Relaxed point defects in Si3N4 (P31c)

Each is one defect in a periodic cell, named by the atoms that it adds and removes. Nearby atoms may have rearranged, and its site needn't be the most stable one. Unless it was free, the lattice is the bulk crystal's, which may come from another functional.

Mn in place of one Si atom (MnN48Si35, charge -1, atomic moments summing to 3.7 μB), loosely relaxed in r2SCAN:
84
Lattice="3.8762 -6.7138 5.6191 -7.7524 0 5.6191 -3.8762 -6.7138 -5.6191" pbc="T T T"
N -3.863 -6.739 -3.979
N -2.673 -8.869 -2.599
N -6.343 -6.709 -2.576
N -2.614 -4.6 -2.593
N -1.63 -11.261 -1.464
N -5.023 -9.336 -1.277
N -8.789 -6.396 -1.26
N -1.03 -6.363 -1.273
N -1.157 -2.635 -1.277
Si -3.553 -8.395 -1.168
N -3.891 -6.686 -1.189
Si -5.519 -6.124 -1.159
Si -2.568 -5.576 -1.166
N -5.626 -4.396 -1.206
Mn -1.313 -10.018 -0.046
Si -6.169 -9.599 -0.001
Si -7.973 -7.26 0.005
Si -0.224 -7.226 -0.002
Si -5.239 -3.263 0.023
Si -2.307 -2.886 0.005
N -2.671 -8.702 0.231
N -6.33 -6.738 0.229
N -2.679 -4.571 0.225
N -5.574 -9.026 1.543
N -8.776 -7.03 1.541
N -1.035 -7 1.534
N -1.684 -2.315 1.536
Si -10.307 -7.855 1.643
N -5.029 -4.071 1.551
Si -1.627 -0.572 1.647
Si 0.287 -11.739 1.67
N -1.18 -10.93 1.691
Si -2.565 -7.813 1.653
Si -5.508 -7.289 1.654
N -3.892 -6.686 1.681
Si -3.566 -4.998 1.655
N -3.882 -11.186 2.518
N -7.748 -4.473 2.482
N -0.002 -4.496 2.477
Si -4.102 -12.869 2.824
Si -5.229 -10.157 2.817
Si -7.976 -6.158 2.815
Si -0.218 -6.182 2.814
Si -6.182 -3.821 2.806
Si 1.58 -3.848 2.773
Si -9.103 -3.442 2.797
Si -1.335 -3.446 2.81
Si -2.308 -10.537 2.854
N -6.51 -11.317 3.027
N -2.663 -8.835 3.042
N 1.376 -6.817 3.027
N -6.332 -6.684 3.036
N -2.629 -4.591 3.037
N -6.544 -2.136 3.027
N -5.015 -9.344 4.347
N -5.557 -4.39 4.328
N -1.027 -6.403 4.353
Si 2.243 -6.203 4.403
Si -6.463 -12.304 4.458
Si -3.558 -8.411 4.458
N -3.877 -6.707 4.47
Si -5.506 -6.122 4.457
Si -2.556 -5.586 4.458
Si -7.434 -1.72 4.455
N -7.666 -8.835 5.184
N -0.007 -8.951 5.318
N -3.862 -2.228 5.287
Si -6.191 -9.594 5.602
Si -0.218 -7.261 5.627
Si -5.21 -3.263 5.595
N -6.594 -11.277 5.836
N 1.43 -6.752 5.83
N -2.662 -4.573 5.841
N -6.495 -2.124 5.83
N -2.632 -8.807 5.852
N -6.327 -6.676 5.855
N -5.55 -9.036 7.13
N -5.028 -4.079 7.107
N -1.03 -7.01 7.161
Si -2.564 -7.821 7.273
Si -5.518 -7.304 7.251
N -3.888 -6.707 7.276
Si -3.573 -5.003 7.265
N -3.869 -6.751 10.074

Mn in place of one Si atom (MnN48Si35, charge -3, atomic moments summing to 3.9 μB), loosely relaxed in r2SCAN:
84
Lattice="3.8762 -6.7138 5.6191 -7.7524 0 5.6191 -3.8762 -6.7138 -5.6191" pbc="T T T"
N -3.87 -6.739 -3.979
N -2.652 -8.861 -2.608
N -6.328 -6.715 -2.585
N -2.619 -4.632 -2.591
N -1.599 -11.128 -1.306
N -5.087 -9.299 -1.319
N -8.783 -6.402 -1.287
N -1.031 -6.414 -1.264
N -1.169 -2.608 -1.288
N -3.849 -6.782 -1.183
N -5.483 -4.545 -1.226
Si -3.539 -8.483 -1.145
Si -5.479 -6.233 -1.115
Si -2.57 -5.62 -1.135
Si -1.38 -9.997 0.025
Si -6.218 -9.593 -0.038
Si -8.001 -7.285 -0.013
Si -2.331 -2.871 -0.019
Si -0.232 -7.261 0.058
N -2.713 -9.022 0.172
N -6.381 -6.804 0.218
N -2.674 -4.54 0.195
N -1.139 -10.893 1.523
N -5.669 -9.045 1.504
N -8.797 -7.029 1.525
N -0.935 -6.946 1.53
N -5.048 -3.909 1.478
N -1.68 -2.305 1.505
Si 0.333 -11.757 1.636
Si -10.317 -7.86 1.641
N -4.076 -6.504 1.557
Si -3.646 -4.929 1.601
Si -1.632 -0.576 1.64
Si -5.51 -7.304 1.672
Mn -2.767 -7.925 1.924
N -3.825 -11.159 2.528
N -7.757 -4.478 2.492
N 0.021 -4.445 2.53
Si -4.081 -12.848 2.811
Si -5.181 -10.094 2.8
Si -7.991 -6.174 2.826
Si -0.205 -6.157 2.778
Si -6.179 -3.784 2.752
Si 1.598 -3.825 2.819
Si -9.111 -3.45 2.809
Si -1.358 -3.434 2.791
Si -2.198 -10.601 2.883
N -6.465 -11.307 2.997
N 1.454 -6.672 3.032
N -2.657 -4.553 2.993
N -6.561 -2.109 3.038
N -6.386 -6.742 3.05
N -2.187 -9.046 3.465
Si -3.546 -8.419 4.311
N -1.001 -6.334 4.345
N -5.596 -4.401 4.299
Si -6.426 -12.284 4.43
N -5.047 -9.36 4.368
Si -5.5 -6.147 4.418
Si 2.272 -6.124 4.444
Si -2.566 -5.572 4.399
Si -7.449 -1.696 4.449
N -3.869 -6.675 4.457
N -7.761 -8.963 5.342
N 0.003 -8.897 5.287
N -3.929 -2.252 5.252
Si -1.44 -9.877 5.457
Si -6.187 -9.603 5.628
Si -0.224 -7.222 5.607
Si -5.253 -3.296 5.588
N -6.524 -11.306 5.839
N -6.297 -6.753 5.808
N 1.434 -6.711 5.834
N -2.681 -4.568 5.801
N -6.526 -2.132 5.831
N -2.724 -8.776 5.871
N -5.03 -4.087 7.132
N -5.578 -9.026 7.169
Si -5.508 -7.281 7.249
N -1.026 -6.988 7.153
Si -3.545 -4.997 7.241
Si -2.571 -7.818 7.256
N -3.879 -6.687 7.284
N -3.855 -6.71 10.088

Mn in place of one Si atom (MnN48Si35, charge -2, atomic moments summing to 4.5 μB), loosely relaxed in r2SCAN:
84
Lattice="3.8762 -6.7138 5.6191 -7.7524 0 5.6191 -3.8762 -6.7138 -5.6191" pbc="T T T"
N -3.879 -6.722 -3.982
N -2.657 -8.846 -2.623
N -6.328 -6.705 -2.592
N -2.626 -4.624 -2.588
N -1.584 -11.135 -1.31
N -5.101 -9.288 -1.319
N -8.794 -6.419 -1.292
N -1.031 -6.405 -1.268
N -1.172 -2.619 -1.278
Si -3.562 -8.465 -1.18
N -3.869 -6.753 -1.172
N -5.532 -4.455 -1.237
Si -5.496 -6.174 -1.147
Si -2.569 -5.615 -1.14
Si -1.372 -9.998 0.004
Si -6.191 -9.597 -0.013
Si -8.006 -7.28 -0.014
Si -0.177 -7.244 0.015
Si -5.252 -3.244 -0.019
Si -2.33 -2.889 -0.012
N -2.723 -9.047 0.109
N -6.389 -6.757 0.195
N -2.695 -4.562 0.211
N -1.156 -10.836 1.544
N -5.602 -9.024 1.531
N -8.804 -7.01 1.518
N -0.826 -6.899 1.5
N -1.694 -2.312 1.511
Si 0.31 -11.732 1.644
Si -10.321 -7.844 1.631
Si -5.565 -7.27 1.636
N -4.095 -6.537 1.645
Si -3.622 -4.966 1.643
N -5.035 -3.958 1.55
Si -1.633 -0.579 1.639
Mn -2.581 -7.789 1.655
N -3.869 -11.197 2.512
N -7.759 -4.473 2.497
N 0.028 -4.432 2.554
Si -4.088 -12.875 2.809
Si -5.211 -10.142 2.807
Si -8.002 -6.165 2.819
Si -0.163 -6.137 2.797
Si -6.19 -3.801 2.804
Si 1.607 -3.813 2.825
Si -9.116 -3.448 2.811
Si -1.359 -3.435 2.802
Si -2.283 -10.545 2.856
N -6.493 -11.316 3.014
N -6.395 -6.729 3.044
N 1.478 -6.674 3.031
N -2.636 -4.581 3.013
N -6.553 -2.123 3.053
N -2.582 -8.958 3.24
N -5.06 -9.329 4.348
N -0.991 -6.366 4.34
N -5.57 -4.415 4.323
Si -6.434 -12.298 4.445
N -3.851 -6.727 4.444
Si -5.48 -6.16 4.405
Si 2.281 -6.129 4.448
Si -2.547 -5.599 4.414
Si -3.553 -8.445 4.478
Si -7.45 -1.708 4.46
N -7.764 -8.95 5.319
N -0.011 -8.928 5.279
N -3.904 -2.252 5.297
Si -6.202 -9.595 5.621
Si -0.214 -7.243 5.603
Si -5.239 -3.296 5.608
N -6.533 -11.297 5.84
N -6.252 -6.768 5.793
N 1.435 -6.727 5.829
N -2.668 -4.58 5.812
N -6.518 -2.134 5.833
N -2.666 -8.833 5.899
N -1.013 -7.023 7.15
N -5.026 -4.099 7.141
N -5.571 -9.032 7.16
Si -3.547 -5.01 7.246
Si -2.549 -7.833 7.283
Si -5.492 -7.291 7.251
N -3.857 -6.708 7.276
N -3.855 -6.724 10.092

Mn in place of one Si atom (MnN48Si35, atomic moments summing to 2.8 μB), loosely relaxed in r2SCAN:
84
Lattice="3.8762 -6.7138 5.6191 -7.7524 0 5.6191 -3.8762 -6.7138 -5.6191" pbc="T T T"
N -3.871 -6.738 -3.976
N -2.657 -8.864 -2.595
N -6.342 -6.709 -2.578
N -2.634 -4.595 -2.603
N -1.711 -11.228 -1.355
N -5.018 -9.341 -1.27
N -8.792 -6.391 -1.26
N -1.028 -6.361 -1.279
N -5.596 -4.403 -1.253
N -1.162 -2.63 -1.275
Si -3.544 -8.411 -1.171
N -3.883 -6.705 -1.179
Si -5.515 -6.136 -1.161
Si -2.573 -5.578 -1.171
Mn -1.23 -10.013 -0.058
Si -6.172 -9.6 0.001
Si -7.974 -7.26 0.005
Si -0.222 -7.159 0.019
Si -5.235 -3.275 0.007
Si -2.309 -2.889 0.007
N -2.594 -8.741 0.207
N -6.331 -6.734 0.229
N -2.678 -4.576 0.218
N -5.565 -9.027 1.538
N -8.782 -7.016 1.536
N -1.03 -6.986 1.546
N -5.035 -4.087 1.539
N -1.688 -2.323 1.54
N -1.198 -10.914 1.605
Si -10.306 -7.85 1.642
Si -2.548 -7.82 1.647
Si -5.505 -7.292 1.649
Si -3.565 -5.007 1.647
Si 0.291 -11.749 1.656
N -3.879 -6.706 1.658
Si -1.633 -0.588 1.655
N -3.893 -11.196 2.508
N -7.751 -4.47 2.484
N -0.005 -4.487 2.486
Si -4.104 -12.882 2.821
Si -2.328 -10.545 2.827
Si -5.235 -10.159 2.808
Si -7.972 -6.154 2.806
Si -0.219 -6.168 2.829
Si -6.18 -3.819 2.806
Si 1.564 -3.839 2.787
Si -9.105 -3.44 2.807
Si -1.347 -3.448 2.815
N -6.523 -11.308 3.029
N -2.664 -8.846 3.026
N 1.396 -6.768 3.028
N -6.332 -6.691 3.035
N -2.633 -4.599 3.034
N -6.548 -2.136 3.026
N -5.026 -9.338 4.339
N -5.556 -4.39 4.331
Si -6.461 -12.307 4.446
Si -3.555 -8.411 4.449
N -1.026 -6.405 4.358
Si 2.233 -6.211 4.438
Si -5.499 -6.119 4.449
N -3.874 -6.712 4.459
Si -2.557 -5.588 4.458
Si -7.436 -1.72 4.455
N -0.008 -8.957 5.312
N -7.676 -8.813 5.275
N -3.868 -2.231 5.303
Si -6.157 -9.588 5.616
Si -0.226 -7.272 5.633
Si -5.217 -3.269 5.609
N -6.629 -11.256 5.813
N -2.633 -8.822 5.84
N 1.422 -6.764 5.844
N -2.669 -4.574 5.84
N -6.5 -2.122 5.835
N -6.32 -6.664 5.856
N -5.555 -9.027 7.142
N -5.034 -4.09 7.137
N -1.034 -7.022 7.163
Si -2.565 -7.833 7.265
Si -5.509 -7.289 7.255
N -3.881 -6.71 7.27
Si -3.569 -5.009 7.259
N -3.876 -6.739 10.075

Mn in place of one Si atom (MnN48Si35, charge +2, atomic moments summing to 1.1 μB), loosely relaxed in r2SCAN:
84
Lattice="3.8762 -6.7138 5.6191 -7.7524 0 5.6191 -3.8762 -6.7138 -5.6191" pbc="T T T"
N -3.879 -6.715 -3.955
N -2.669 -8.839 -2.583
N -6.328 -6.672 -2.591
N -2.633 -4.6 -2.588
N -1.692 -11.112 -1.276
N -5.044 -9.334 -1.277
N -8.781 -6.4 -1.279
N -1.033 -6.407 -1.286
N -5.571 -4.395 -1.271
N -1.167 -2.614 -1.279
Si -3.596 -8.408 -1.197
Si -5.529 -6.122 -1.156
Si -2.551 -5.577 -1.163
N -3.887 -6.703 -1.134
Si -0.199 -7.271 -0.053
Si -1.314 -10.017 -0.002
Si -6.198 -9.607 -0.006
Si -7.988 -7.267 -0.007
Si -5.231 -3.261 -0.004
Si -2.307 -2.877 -0.005
N -2.633 -8.831 0.207
N -6.341 -6.738 0.219
N -2.664 -4.571 0.22
N -1.158 -10.813 1.534
N -5.581 -9.04 1.531
N -8.787 -7.013 1.525
N -0.986 -6.994 1.518
N -5.043 -4.082 1.531
N -1.697 -2.31 1.534
Si 0.319 -11.723 1.649
Si -10.304 -7.838 1.64
Si -5.574 -7.327 1.644
N -3.906 -6.699 1.639
Si -3.56 -4.948 1.642
Si -1.643 -0.581 1.646
Mn -2.535 -7.832 1.659
N -3.885 -11.183 2.487
N -7.757 -4.467 2.489
N 0.002 -4.464 2.496
Si -4.103 -12.875 2.809
Si -2.303 -10.588 2.804
Si -5.244 -10.165 2.806
Si -7.987 -6.148 2.793
Si -0.196 -6.133 2.846
Si -6.192 -3.812 2.81
Si 1.577 -3.813 2.808
Si -9.106 -3.435 2.81
Si -1.353 -3.434 2.803
N -6.517 -11.319 3.025
N -6.342 -6.692 3.03
N 1.429 -6.693 3.029
N -2.63 -4.598 3.028
N -6.549 -2.126 3.029
N -2.647 -8.869 3.066
N -5.046 -9.337 4.335
N -1.029 -6.408 4.344
N -5.572 -4.391 4.337
Si -6.431 -12.303 4.45
N -3.886 -6.709 4.424
Si -5.524 -6.111 4.443
Si -3.595 -8.42 4.49
Si 2.241 -6.134 4.458
Si -2.55 -5.582 4.451
Si -7.445 -1.712 4.453
N -7.751 -8.955 5.295
N -0.005 -8.947 5.304
N -3.886 -2.237 5.299
Si -6.178 -9.613 5.622
Si -0.221 -7.264 5.627
Si -5.238 -3.268 5.616
N -6.559 -11.295 5.835
N -2.637 -8.818 5.842
N -6.326 -6.734 5.828
N 1.423 -6.731 5.84
N -2.678 -4.581 5.833
N -6.516 -2.11 5.84
N -5.572 -9.029 7.147
N -1.029 -7.012 7.152
N -3.883 -6.711 7.247
N -5.041 -4.086 7.15
Si -2.55 -7.831 7.27
Si -5.518 -7.301 7.258
Si -3.573 -5 7.258
N -3.878 -6.714 10.077
